Relaxed point defects in Rb4SnO3 (Pbca)

Each is one defect in a periodic cell, named by the atoms that it adds and removes. Nearby atoms may have rearranged, and its site needn't be the most stable one. Unless it was free, the lattice is the bulk crystal's, which may come from another functional.

Kr in place of one Rb atom (KrO48Rb63Sn16, charge +1), relaxed in r2SCAN+rVV10:
128
Lattice="13.3274 0 0 6.6637 -11.544 0 0 0 -19.7966" pbc="T T T"
Rb 14.911 -10.912 -19.055
Rb 8.492 -5.001 -19.016
Rb 15.107 -5.019 -19.025
Rb 8.197 -10.838 -18.893
Rb 11.571 -9.333 -18.786
Rb 18.212 -9.428 -18.66
Rb 5.257 -3.507 -18.744
Rb 11.935 -3.523 -18.71
O 6.939 -7.389 -18.427
O 13.684 -7.449 -18.361
O 9.595 -1.877 -18.337
O 3.011 -1.716 -18.349
O 12.331 -0.512 -18.024
O 10.927 -6.058 -17.852
O 4.201 -5.98 -17.858
O 5.831 -0.393 -17.926
Sn 5.928 -6.485 -16.91
Sn 12.636 -6.54 -16.854
Sn 10.686 -0.885 -16.909
Sn 4.127 -0.81 -16.889
O 10.052 -10.476 -16.76
O 16.399 -10.628 -16.738
O 6.909 -4.719 -16.689
O 13.567 -4.722 -16.667
Rb 9.15 -7.852 -16.647
Rb 15.874 -7.846 -16.624
Rb 7.488 -2.03 -16.518
Rb 14.132 -1.86 -16.492
Rb 13.454 -10.213 -15.807
Kr 6.77 -10.058 -15.752
Rb 9.805 -4.469 -15.794
Rb 3.085 -4.383 -15.814
Rb 16.983 -10.286 -13.983
Rb 9.96 -10.217 -13.985
Rb 6.443 -4.456 -13.909
Rb 13.143 -4.443 -13.898
Rb 5.912 -7.879 -13.155
Rb 12.485 -7.834 -13.133
Rb 4.149 -2.008 -13.123
Rb 10.796 -2.048 -13.095
O 13.061 -10.565 -13.032
O 3.566 -4.765 -13.037
O 10.239 -4.771 -13.005
Sn 15.976 -6.584 -12.862
Sn 9.286 -6.572 -12.827
Sn 7.371 -0.807 -12.844
O 6.398 -10.579 -12.722
Sn 0.666 -0.818 -12.724
O 14.256 -6.101 -11.874
O 9.075 -0.281 -11.859
O 7.572 -6.06 -11.846
O 2.418 -0.355 -11.788
O 10.317 -7.488 -11.312
O 17.002 -7.5 -11.348
O 12.984 -1.851 -11.264
O 6.345 -1.739 -11.329
Rb 14.773 -9.322 -11.037
Rb 8.545 -3.563 -10.987
Rb 15.238 -3.583 -10.99
Rb 8.143 -9.349 -10.895
Rb 11.532 -10.841 -10.703
Rb 5.124 -5.088 -10.692
Rb 11.802 -5.06 -10.676
Rb 18.122 -10.887 -10.581
Rb 8.224 -6.45 -9.123
Rb 14.877 -6.476 -9.134
Rb 1.77 -0.721 -9.081
Rb 8.429 -0.689 -9.131
Rb 4.785 -7.989 -8.817
Rb 11.446 -7.982 -8.816
Rb 5.2 -2.206 -8.827
Rb 11.881 -2.234 -8.746
O 13.652 -9.817 -8.507
O 3.012 -4.046 -8.484
O 9.673 -4.047 -8.474
O 6.968 -9.819 -8.42
O 10.903 -11.25 -7.974
O 5.749 -5.497 -7.969
O 12.414 -5.489 -7.955
O 17.567 -11.283 -7.883
Sn 12.61 -10.722 -6.982
Sn 4.048 -4.963 -6.967
Sn 10.706 -4.97 -6.954
Sn 19.274 -10.744 -6.901
O 9.754 -6.777 -6.787
O 16.414 -6.767 -6.797
O 6.888 -0.993 -6.804
Rb 9.19 -9.523 -6.673
Rb 15.837 -9.517 -6.679
Rb 7.465 -3.751 -6.698
Rb 14.154 -3.761 -6.682
O 13.586 -0.999 -6.74
Rb 6.855 -7.117 -5.893
Rb 13.514 -7.1 -5.884
Rb 9.769 -1.352 -5.887
Rb 3.157 -1.327 -5.884
Rb 10.175 -7.101 -4.005
Rb 16.857 -7.088 -4.019
Rb 6.463 -1.324 -4.031
Rb 13.17 -1.329 -3.997
Rb 5.844 -9.508 -3.182
Rb 12.518 -9.498 -3.238
Rb 4.129 -3.734 -3.208
Rb 10.806 -3.74 -3.235
O 10.199 -0.989 -3.152
O 6.421 -6.769 -3.115
O 13.081 -6.751 -3.11
O 3.541 -0.981 -3.119
Sn 7.373 -4.963 -2.955
Sn 9.268 -10.709 -2.931
Sn 15.937 -10.716 -2.941
Sn 14.05 -4.951 -2.947
O 14.222 -11.249 -1.967
O 7.585 -11.217 -1.892
O 9.078 -5.47 -1.948
O 15.744 -5.484 -1.939
O 6.337 -4.023 -1.458
O 13.011 -4.001 -1.457
O 10.334 -9.783 -1.445
O 16.972 -9.843 -1.394
Rb 8.124 -7.97 -1.071
Rb 14.788 -7.977 -1.075
Rb 1.874 -2.168 -1.059
Rb 8.537 -2.211 -1.115
Rb 11.792 -0.74 -0.878
Rb 4.887 -6.473 -0.755
Rb 11.549 -6.416 -0.777
Rb 5.107 -0.678 -0.819

Kr in place of one Rb atom (KrO48Rb63Sn16, charge -1), loosely relaxed in r2SCAN+rVV10:
128
Lattice="13.3274 0 0 6.6637 -11.544 0 0 0 -19.7966" pbc="T T T"
Rb 14.925 -10.908 -19.054
Rb 8.479 -5.013 -19.019
Rb 15.102 -5.023 -19.023
Rb 8.197 -10.843 -18.896
Rb 11.564 -9.337 -18.773
Rb 5.258 -3.521 -18.736
Rb 11.933 -3.528 -18.702
Rb 18.214 -9.427 -18.63
O 6.927 -7.368 -18.455
O 13.668 -7.434 -18.392
O 9.612 -1.844 -18.394
O 3.027 -1.696 -18.388
O 12.351 -0.501 -18.029
O 10.914 -6.052 -17.857
O 4.19 -5.963 -17.88
O 5.844 -0.371 -17.933
Sn 12.622 -6.557 -16.85
Sn 5.911 -6.497 -16.889
Sn 10.699 -0.9 -16.91
Sn 4.137 -0.817 -16.894
O 10.043 -10.479 -16.767
O 16.406 -10.625 -16.741
O 6.906 -4.706 -16.713
O 13.568 -4.733 -16.67
Rb 9.125 -7.843 -16.646
Rb 15.869 -7.824 -16.618
Rb 7.51 -2.019 -16.535
Rb 14.138 -1.862 -16.487
Rb 13.465 -10.22 -15.798
Rb 9.8 -4.479 -15.787
Rb 3.097 -4.395 -15.809
Kr 6.807 -10.1 -15.747
Rb 16.998 -10.294 -14.002
Rb 9.953 -10.226 -13.997
Rb 6.433 -4.47 -13.946
Rb 13.146 -4.452 -13.917
Rb 5.897 -7.875 -13.159
Rb 12.478 -7.833 -13.133
Rb 4.153 -2.003 -13.124
Rb 10.821 -2.043 -13.093
O 13.068 -10.571 -13.021
O 3.559 -4.773 -13.026
O 10.238 -4.773 -12.996
Sn 15.961 -6.604 -12.86
Sn 9.283 -6.585 -12.827
Sn 7.383 -0.825 -12.848
O 6.415 -10.58 -12.716
Sn 0.684 -0.835 -12.711
O 14.241 -6.091 -11.86
O 9.087 -0.281 -11.854
O 7.565 -6.052 -11.845
O 2.44 -0.338 -11.765
O 10.312 -7.466 -11.278
O 16.988 -7.472 -11.302
O 6.357 -1.72 -11.296
O 12.996 -1.82 -11.199
Rb 14.78 -9.329 -11.05
Rb 8.548 -3.564 -10.999
Rb 15.235 -3.583 -10.998
Rb 8.143 -9.356 -10.908
Rb 11.535 -10.838 -10.705
Rb 5.122 -5.084 -10.698
Rb 11.803 -5.052 -10.678
Rb 18.138 -10.895 -10.589
Rb 8.232 -6.454 -9.136
Rb 14.892 -6.479 -9.144
Rb 1.746 -0.723 -9.094
Rb 8.419 -0.688 -9.141
Rb 4.79 -7.989 -8.811
Rb 11.456 -7.98 -8.813
Rb 5.19 -2.202 -8.825
Rb 11.867 -2.228 -8.728
O 13.657 -9.814 -8.5
O 9.67 -4.052 -8.472
O 3.009 -4.047 -8.476
O 6.971 -9.816 -8.415
O 10.902 -11.251 -7.968
O 5.748 -5.497 -7.966
O 12.415 -5.493 -7.951
O 17.564 -11.278 -7.879
Sn 12.61 -10.721 -6.975
Sn 4.052 -4.956 -6.955
Sn 19.269 -10.732 -6.888
Sn 10.707 -4.968 -6.947
O 9.754 -6.78 -6.783
O 16.418 -6.765 -6.785
O 6.89 -0.996 -6.798
Rb 9.188 -9.524 -6.677
Rb 15.842 -9.513 -6.68
Rb 7.464 -3.752 -6.705
Rb 14.149 -3.758 -6.687
O 13.579 -0.996 -6.729
Rb 6.858 -7.117 -5.897
Rb 13.524 -7.098 -5.885
Rb 3.144 -1.327 -5.886
Rb 9.763 -1.35 -5.89
Rb 10.18 -7.107 -3.996
Rb 16.867 -7.09 -4.003
Rb 6.459 -1.332 -4.019
Rb 13.155 -1.333 -3.986
Rb 5.846 -9.509 -3.175
Rb 12.518 -9.502 -3.229
Rb 4.126 -3.742 -3.2
Rb 10.798 -3.743 -3.226
O 10.196 -0.99 -3.162
O 6.424 -6.772 -3.128
O 13.077 -6.754 -3.119
O 3.543 -0.99 -3.126
Sn 15.93 -10.71 -2.956
Sn 7.375 -4.956 -2.979
Sn 14.048 -4.947 -2.964
Sn 9.266 -10.711 -2.941
O 14.219 -11.253 -1.972
O 9.074 -5.48 -1.959
O 7.582 -11.227 -1.902
O 15.738 -5.488 -1.947
O 10.334 -9.786 -1.451
O 6.336 -4.028 -1.472
O 13.004 -4.005 -1.466
O 16.97 -9.833 -1.41
Rb 8.123 -7.973 -1.07
Rb 14.791 -7.974 -1.076
Rb 1.86 -2.171 -1.06
Rb 8.524 -2.212 -1.12
Rb 11.764 -0.733 -0.86
Rb 11.559 -6.417 -0.765
Rb 5.09 -0.682 -0.8
Rb 4.901 -6.481 -0.742

Kr in place of one Rb atom (KrO48Rb63Sn16, atomic moments summing to 0.7 μB), loosely relaxed in r2SCAN+rVV10:
128
Lattice="13.3274 0 0 6.6637 -11.544 0 0 0 -19.7966" pbc="T T T"
Rb 14.918 -10.917 -19.056
Rb 8.5 -4.995 -19.02
Rb 15.098 -5.016 -19.029
Rb 8.207 -10.837 -18.9
Rb 11.577 -9.331 -18.783
Rb 18.213 -9.435 -18.658
Rb 5.258 -3.499 -18.74
Rb 11.936 -3.526 -18.707
O 6.942 -7.382 -18.433
O 13.683 -7.439 -18.376
O 3.016 -1.706 -18.362
O 9.597 -1.878 -18.337
O 12.336 -0.509 -18.027
O 10.922 -6.051 -17.856
O 4.198 -5.972 -17.862
O 5.832 -0.39 -17.927
Sn 5.926 -6.476 -16.922
Sn 12.632 -6.544 -16.854
Sn 10.696 -0.893 -16.901
Sn 4.13 -0.818 -16.879
O 10.055 -10.476 -16.76
O 16.407 -10.628 -16.738
O 6.915 -4.717 -16.689
O 13.567 -4.72 -16.667
Rb 9.162 -7.851 -16.646
Rb 15.865 -7.846 -16.63
Rb 7.491 -2.022 -16.511
Rb 14.135 -1.859 -16.496
Rb 13.441 -10.214 -15.804
Rb 9.814 -4.466 -15.793
Rb 3.081 -4.382 -15.811
Kr 6.772 -10.058 -15.748
Rb 16.976 -10.292 -13.981
Rb 9.956 -10.227 -13.985
Rb 6.442 -4.452 -13.908
Rb 13.136 -4.445 -13.902
Rb 5.908 -7.877 -13.144
Rb 12.479 -7.834 -13.133
Rb 4.156 -2.003 -13.125
Rb 10.798 -2.048 -13.093
O 13.062 -10.567 -13.031
O 3.565 -4.765 -13.034
O 10.232 -4.775 -13.004
Sn 15.976 -6.591 -12.864
Sn 7.373 -0.818 -12.851
Sn 9.276 -6.582 -12.828
O 6.403 -10.572 -12.717
Sn 0.661 -0.819 -12.714
O 14.254 -6.099 -11.875
O 9.075 -0.28 -11.856
O 7.564 -6.056 -11.843
O 2.418 -0.359 -11.779
O 10.314 -7.484 -11.304
O 16.998 -7.496 -11.336
O 6.347 -1.732 -11.317
O 12.981 -1.848 -11.248
Rb 14.771 -9.326 -11.041
Rb 8.544 -3.565 -10.987
Rb 15.233 -3.586 -10.995
Rb 8.148 -9.353 -10.892
Rb 11.533 -10.843 -10.704
Rb 5.115 -5.093 -10.684
Rb 11.795 -5.061 -10.676
Rb 18.127 -10.897 -10.58
Rb 8.229 -6.454 -9.127
Rb 14.884 -6.48 -9.136
Rb 1.761 -0.721 -9.078
Rb 8.426 -0.69 -9.131
Rb 4.784 -7.992 -8.81
Rb 11.444 -7.981 -8.812
Rb 5.195 -2.205 -8.824
Rb 11.877 -2.234 -8.737
O 13.648 -9.821 -8.509
O 3.012 -4.052 -8.494
O 9.673 -4.053 -8.478
O 6.963 -9.827 -8.423
O 10.899 -11.252 -7.974
O 5.754 -5.504 -7.967
O 12.418 -5.493 -7.956
O 17.563 -11.29 -7.88
Sn 12.605 -10.719 -6.976
Sn 4.048 -4.965 -6.971
Sn 10.708 -4.971 -6.954
Sn 19.269 -10.74 -6.891
O 9.754 -6.78 -6.783
O 16.413 -6.771 -6.794
O 6.882 -0.995 -6.803
Rb 9.183 -9.526 -6.675
Rb 15.836 -9.523 -6.679
Rb 7.468 -3.754 -6.697
Rb 14.159 -3.764 -6.682
O 13.583 -1.001 -6.734
Rb 6.856 -7.118 -5.886
Rb 13.515 -7.102 -5.883
Rb 9.766 -1.354 -5.883
Rb 3.154 -1.329 -5.882
Rb 10.178 -7.097 -4
Rb 16.86 -7.088 -4.016
Rb 6.466 -1.325 -4.027
Rb 13.173 -1.33 -3.995
Rb 5.84 -9.507 -3.179
Rb 12.516 -9.499 -3.237
Rb 4.136 -3.736 -3.209
Rb 10.808 -3.744 -3.229
O 10.197 -0.995 -3.153
O 6.426 -6.764 -3.112
O 13.084 -6.749 -3.114
O 3.54 -0.982 -3.124
Sn 7.378 -4.949 -2.969
Sn 14.055 -4.945 -2.955
Sn 9.266 -10.704 -2.931
Sn 15.935 -10.717 -2.939
O 14.216 -11.252 -1.966
O 7.581 -11.216 -1.891
O 9.077 -5.469 -1.946
O 15.749 -5.486 -1.94
O 6.34 -4.028 -1.453
O 13.015 -3.998 -1.458
O 10.334 -9.781 -1.44
O 16.971 -9.848 -1.386
Rb 8.128 -7.968 -1.074
Rb 14.789 -7.975 -1.079
Rb 1.877 -2.164 -1.066
Rb 8.538 -2.207 -1.118
Rb 11.787 -0.742 -0.879
Rb 4.889 -6.47 -0.758
Rb 11.561 -6.412 -0.774
Rb 5.1 -0.672 -0.819
